Relaxed surfaces of YCu6Au3Pt3 (Imm2)

Miller indices refer to the conventional cell with roughly a = 5.0 Å, b = 8.5 Å, c = 8.6 Å. A slab's termination, or an adsorbate's site, needn't be the most stable one. Unless it was free, the lattice is the bulk crystal's, which may come from another functional.

A (001) slab (6 Au, 12 Cu, 6 Pt and 2 Y atoms), relaxed in RPBE with the first 12 atoms held:
26
Lattice="5.1365 0 0 0 8.8385 0 0 0 22.9361" pbc="T T F"
Cu 2.568 0 9.73
Cu 1.273 2.191 9.921
Cu 3.863 2.191 9.921
Cu 1.273 6.647 9.921
Cu 3.863 6.647 9.921
Cu 0 4.419 10.152
Pt 0 0 10.761
Au 2.568 1.394 12.175
Pt 0 2.708 12.181
Pt 0 6.13 12.181
Au 2.568 7.444 12.175
Y 2.568 4.419 12.308
Pt 2.568 1.597 7.713
Au 0 3 7.671
Au 0 5.838 7.671
Pt 2.568 7.241 7.713
Y 0 0 7.917
Au 2.568 4.419 8.699
Au 0 0 13.805
Cu 0 4.419 14.285
Cu 2.568 0 14.513
Cu 1.3 2.238 14.467
Cu 3.836 2.238 14.467
Cu 1.3 6.6 14.467
Cu 3.836 6.6 14.467
Pt 2.568 4.419 15.021

A (001) slab (6 Au, 12 Cu, 6 Pt and 2 Y atoms), relaxed in RPBE with the first 13 atoms held:
26
Lattice="5.1365 0 0 0 8.8385 0 0 0 22.9361" pbc="T T F"
Au 0 3 6.421
Au 0 5.838 6.421
Pt 2.568 1.597 6.463
Pt 2.568 7.241 6.463
Y 0 0 6.667
Au 2.568 4.419 7.449
Cu 2.568 0 8.48
Cu 1.273 2.191 8.671
Cu 3.863 2.191 8.671
Cu 1.273 6.647 8.671
Cu 3.863 6.647 8.671
Cu 0 4.419 8.902
Pt 0 0 9.511
Au 2.568 1.396 10.893
Pt 0 2.702 10.916
Y 2.568 4.419 10.918
Pt 0 6.136 10.916
Au 2.568 7.442 10.893
Au 0 0 12.54
Cu 0 4.419 12.996
Cu 2.568 0 13.235
Cu 1.301 2.235 13.189
Cu 3.836 2.235 13.189
Cu 1.301 6.604 13.189
Cu 3.836 6.604 13.189
Pt 2.568 4.419 13.658

A (001) slab (6 Au, 12 Cu, 6 Pt and 2 Y atoms), relaxed in RPBE with the first 13 atoms held:
26
Lattice="5.1365 0 0 0 8.8385 0 0 0 22.9361" pbc="T T F"
Pt 2.568 4.419 6.665
Cu 2.568 0 7.173
Cu 1.3 2.238 7.219
Cu 3.836 2.238 7.219
Cu 1.3 6.6 7.219
Cu 3.836 6.6 7.219
Cu 0 4.419 7.401
Au 0 0 7.881
Y 2.568 4.419 9.378
Au 2.568 1.394 9.511
Pt 0 2.708 9.505
Pt 0 6.13 9.505
Au 2.568 7.444 9.511
Pt 0 0 10.813
Cu 0 4.419 11.561
Cu 2.568 0 11.797
Cu 1.286 2.231 11.76
Cu 3.85 2.231 11.76
Cu 1.286 6.607 11.76
Cu 3.85 6.607 11.76
Au 2.568 4.419 13.009
Y 0 0 13.675
Pt 2.568 1.492 13.932
Pt 2.568 7.346 13.932
Au 0 2.99 14.01
Au 0 5.848 14.01

A (001) slab with O added as an adsorbate (6 Au, 12 Cu, 1 O, 6 Pt and 2 Y atoms), relaxed in RPBE with the first 13 atoms held:
27
Lattice="5.1365 0 0 0 8.8385 0 0 0 22.9361" pbc="T T F"
Pt 2.568 4.419 6.665
Cu 2.568 0 7.173
Cu 1.3 2.238 7.219
Cu 3.836 2.238 7.219
Cu 1.3 6.6 7.219
Cu 3.836 6.6 7.219
Cu 0 4.419 7.401
Au 0 0 7.881
Y 2.568 4.419 9.378
Au 2.568 1.394 9.511
Pt 0 2.708 9.505
Pt 0 6.13 9.505
Au 2.568 7.444 9.511
Pt 0.022 0 10.857
Cu 0.029 4.419 11.524
Cu 1.292 2.232 11.747
Cu 3.854 2.224 11.745
Cu 1.292 6.606 11.747
Cu 3.854 6.615 11.745
Cu 2.577 0 11.858
Au 2.581 4.419 13.023
Y 5.12 0 13.833
Pt 2.578 1.719 13.97
Au 5.084 3.021 13.967
Au 5.084 5.817 13.967
Pt 2.578 7.119 13.97
O 1.818 0 14.956

A (001) slab with O added as an adsorbate (6 Au, 12 Cu, 1 O, 6 Pt and 2 Y atoms), relaxed in RPBE with the first 13 atoms held:
27
Lattice="5.1365 0 0 0 8.8385 0 0 0 22.9361" pbc="T T F"
Au 0 3 6.421
Au 0 5.838 6.421
Pt 2.568 1.597 6.463
Pt 2.568 7.241 6.463
Y 0 0 6.667
Au 2.568 4.419 7.449
Cu 2.568 0 8.48
Cu 1.273 2.191 8.671
Cu 3.863 2.191 8.671
Cu 1.273 6.647 8.671
Cu 3.863 6.647 8.671
Cu 0 4.419 8.902
Pt 0 0 9.511
Au 2.568 1.408 10.892
Pt 0 6.171 10.901
Au 2.569 7.467 10.925
Pt 0 2.612 10.959
Y 2.568 4.418 10.958
Au 0 8.743 12.403
Cu 0 4.364 12.919
Cu 1.291 6.527 13.187
Cu 3.846 6.527 13.187
Cu 1.246 2.166 13.271
Cu 3.89 2.166 13.271
Cu 2.569 8.682 13.374
Pt 2.568 4.413 13.686
O 2.569 1.416 14.421

A (001) slab with CO added as an adsorbate (6 Au, 1 C, 12 Cu, 1 O, 6 Pt and 2 Y atoms), relaxed in RPBE with the first 13 atoms held:
28
Lattice="5.1365 0 0 0 8.8385 0 0 0 22.9361" pbc="T T F"
Pt 2.568 4.419 6.665
Cu 2.568 0 7.173
Cu 1.3 2.238 7.219
Cu 3.836 2.238 7.219
Cu 1.3 6.6 7.219
Cu 3.836 6.6 7.219
Cu 0 4.419 7.401
Au 0 0 7.881
Y 2.568 4.419 9.378
Au 2.568 1.394 9.511
Pt 0 2.708 9.505
Pt 0 6.13 9.505
Au 2.568 7.444 9.511
Pt 0 0.012 10.812
Cu 0 4.415 11.546
Cu 1.277 6.622 11.744
Cu 3.859 6.622 11.744
Cu 1.303 2.204 11.779
Cu 3.833 2.204 11.778
Cu 2.568 0.024 11.863
Au 2.568 4.431 12.934
Y 0 0.001 13.651
Pt 2.568 7.222 13.907
Au 0 3.049 13.957
Au 0 5.889 14.028
Pt 2.568 1.582 14.122
C 2.567 1.458 15.998
O 2.566 1.371 17.156

A (001) slab with CO added as an adsorbate (6 Au, 1 C, 12 Cu, 1 O, 6 Pt and 2 Y atoms), relaxed in RPBE with the first 13 atoms held:
28
Lattice="5.1365 0 0 0 8.8385 0 0 0 22.9361" pbc="T T F"
Pt 2.568 4.419 6.665
Cu 2.568 0 7.173
Cu 1.3 2.238 7.219
Cu 3.836 2.238 7.219
Cu 1.3 6.6 7.219
Cu 3.836 6.6 7.219
Cu 0 4.419 7.401
Au 0 0 7.881
Y 2.568 4.419 9.378
Au 2.568 1.394 9.511
Pt 0 2.708 9.505
Pt 0 6.13 9.505
Au 2.568 7.444 9.511
Pt 0 0 10.825
Cu 0 4.419 11.531
Cu 2.568 0 11.847
Cu 1.289 2.228 11.76
Cu 3.847 2.228 11.76
Cu 1.289 6.611 11.76
Cu 3.847 6.611 11.76
Au 2.568 4.419 12.964
Y 0 0 13.636
Pt 2.568 1.616 14.039
Au 0 2.993 13.998
Au 0 5.845 13.998
Pt 2.568 7.223 14.039
C 2.568 0 15.29
O 2.567 0 16.487
